Relaxed structures: P63/mmc La(0001) on P63mc AlN(0001)A

3 cells of La(0001) on 4 of AlN(0001)A, with [01-10] along [11-20]; the film is strained by −4.5% and −4.5% in the plane and +7.3% along its normal. The learned potential PET-MAD placed the film on the substrate, for up to three pairs of terminations. DFT then relaxed up to 6 Å on each side of the interface, with the rest of the substrate held and the rest of the film rigid, and the same atoms of each slab alone.

The interface (Al36La12N36), relaxed in r2SCAN+rVV10:
84
Lattice="6.2031 0 0 -3.1016 5.3721 0 0 0 46.08" pbc="T T F"
Al -1.546 2.681 6.569
N 4.655 1.018 7.412
N -0.107 3.517 7.414
N 3.211 3.513 7.415
N 1.551 0.893 7.651
Al 1.553 4.474 7.815
Al 0.09 1.737 8.171
Al 3.015 1.736 8.171
Al -1.551 4.574 8.17
N 1.552 4.478 9.831
N -0.014 1.797 10.034
N 3.109 1.798 10.035
N -1.55 4.465 10.033
Al 1.548 0.896 10.586
Al 4.65 0.883 10.57
Al 0.013 3.588 10.569
Al 3.09 3.588 10.57
N 1.551 0.895 12.464
N 4.652 0.895 12.464
N 0 3.581 12.464
N 3.102 3.581 12.464
Al 0 1.791 13.053
Al 3.102 1.791 13.053
Al -1.551 4.477 13.053
Al 1.551 4.477 13.053
N 0 1.791 14.95
N 3.102 1.791 14.95
N -1.551 4.477 14.95
N 1.551 4.477 14.95
Al 1.551 0.895 15.538
Al 4.652 0.895 15.538
Al 0 3.581 15.538
Al 3.102 3.581 15.538
N 1.551 0.895 17.436
N 4.652 0.895 17.436
N 0 3.581 17.436
N 3.102 3.581 17.436
Al 0 1.791 18.024
Al 3.102 1.791 18.024
Al -1.551 4.477 18.024
Al 1.551 4.477 18.024
N 0 1.791 19.922
N 3.102 1.791 19.922
N -1.551 4.477 19.922
N 1.551 4.477 19.922
Al 1.551 0.895 20.51
Al 4.652 0.895 20.51
Al 0 3.581 20.51
Al 3.102 3.581 20.51
N 1.551 0.895 22.408
N 4.652 0.895 22.408
N 0 3.581 22.408
N 3.102 3.581 22.408
Al -0.002 1.792 23.002
Al 3.104 1.792 23.001
Al -1.55 4.474 23.002
Al 1.551 4.477 22.999
N 0 1.79 24.901
N 3.105 1.791 24.901
N -1.548 4.474 24.902
N 1.551 4.476 24.884
Al 1.553 0.895 25.448
Al 4.654 0.877 25.505
Al 0.016 3.586 25.508
Al 3.088 3.59 25.502
N 1.557 0.893 27.371
N 4.654 0.922 27.385
N -0.024 3.558 27.39
N 3.129 3.567 27.382
Al -0.008 1.788 27.908
Al 3.118 1.799 27.893
Al -1.548 4.46 27.894
La 1.553 4.474 28.947
La 1.5 0.907 30.808
La -1.446 2.62 30.922
La 2.909 3.766 33.256
La 3.086 0.105 33.538
La -0.068 1.878 33.754
La 5.22 0.154 36.653
La 2.119 1.944 36.653
La -0.983 3.735 36.653
La 1.081 0.153 39.651
La 4.183 1.944 39.651
La 1.081 3.734 39.651

The strained slab of P63/mmc La(0001) alone (La12), relaxed in r2SCAN+rVV10:
12
Lattice="6.2031 0 0 -3.1016 5.3721 0 0 0 22.4" pbc="T T F"
La 2.521 1.687 6.678
La -0.73 3.645 6.746
La 2.316 5.218 6.908
La 0.419 1.839 9.592
La 3.366 0.036 9.721
La 3.499 3.499 9.684
La 2.375 1.78 12.806
La -0.726 3.571 12.806
La 2.375 5.362 12.806
La 4.439 1.78 15.804
La 1.338 3.57 15.804
La -1.764 5.361 15.804

The interface (Al36La12N36), relaxed in r2SCAN+rVV10:
84
Lattice="6.2031 0 0 -3.1016 5.3721 0 0 0 46.08" pbc="T T F"
N 1.55 0.866 6.854
N -0.026 3.592 6.853
N 3.122 3.594 6.85
Al -1.552 4.475 7.3
Al 0.213 1.912 7.386
Al 2.885 1.915 7.386
Al 1.548 4.227 7.386
N -0.023 1.776 9.241
N 3.123 1.777 9.24
N 1.55 4.501 9.24
N -1.551 4.476 9.269
Al 1.55 0.866 9.815
Al 4.651 0.894 9.841
Al -0.026 3.595 9.815
Al 3.126 3.595 9.815
N 1.551 0.895 11.712
N 4.652 0.895 11.712
N 0 3.581 11.712
N 3.102 3.581 11.712
Al 0 1.791 12.3
Al 3.102 1.791 12.3
Al -1.551 4.477 12.3
Al 1.551 4.477 12.3
N 0 1.791 14.198
N 3.102 1.791 14.198
N -1.551 4.477 14.198
N 1.551 4.477 14.198
Al 1.551 0.895 14.786
Al 4.652 0.895 14.786
Al 0 3.581 14.786
Al 3.102 3.581 14.786
N 1.551 0.895 16.684
N 4.652 0.895 16.684
N 0 3.581 16.684
N 3.102 3.581 16.684
Al 0 1.791 17.272
Al 3.102 1.791 17.272
Al -1.551 4.477 17.272
Al 1.551 4.477 17.272
N 0 1.791 19.17
N 3.102 1.791 19.17
N -1.551 4.477 19.17
N 1.551 4.477 19.17
Al 1.551 0.895 19.758
Al 4.652 0.895 19.758
Al 0 3.581 19.758
Al 3.102 3.581 19.758
N 1.551 0.895 21.655
N 4.652 0.895 21.655
N 0 3.581 21.655
N 3.102 3.581 21.655
Al 0 1.791 22.244
Al 3.102 1.791 22.244
Al -1.551 4.477 22.244
Al 1.551 4.477 22.244
N 0.005 1.793 24.129
N 3.088 1.78 24.122
N -1.548 4.484 24.125
N 1.556 4.48 24.255
Al 4.648 0.967 24.717
Al 3.164 3.54 24.712
Al -0.052 3.556 24.726
Al 1.545 0.892 24.783
N 4.645 0.936 26.618
N 3.142 3.542 26.604
N -0.008 3.579 26.63
Al 1.582 4.486 26.6
N 1.522 0.886 26.654
Al -0.008 1.787 27.335
Al 3.061 1.755 27.411
Al -1.556 4.478 27.395
N -0.016 1.964 29.171
La 1.103 4.04 29.641
La 1.379 0.592 30.434
La 4.332 2.402 30.523
La 2.262 2.594 33.339
La 5.429 0.614 33.424
La -0.623 4.268 33.371
La 1.328 0.676 36.402
La 4.429 2.467 36.402
La 1.328 4.258 36.402
La 3.392 0.675 39.4
La 0.29 2.466 39.4
La 3.392 4.257 39.4
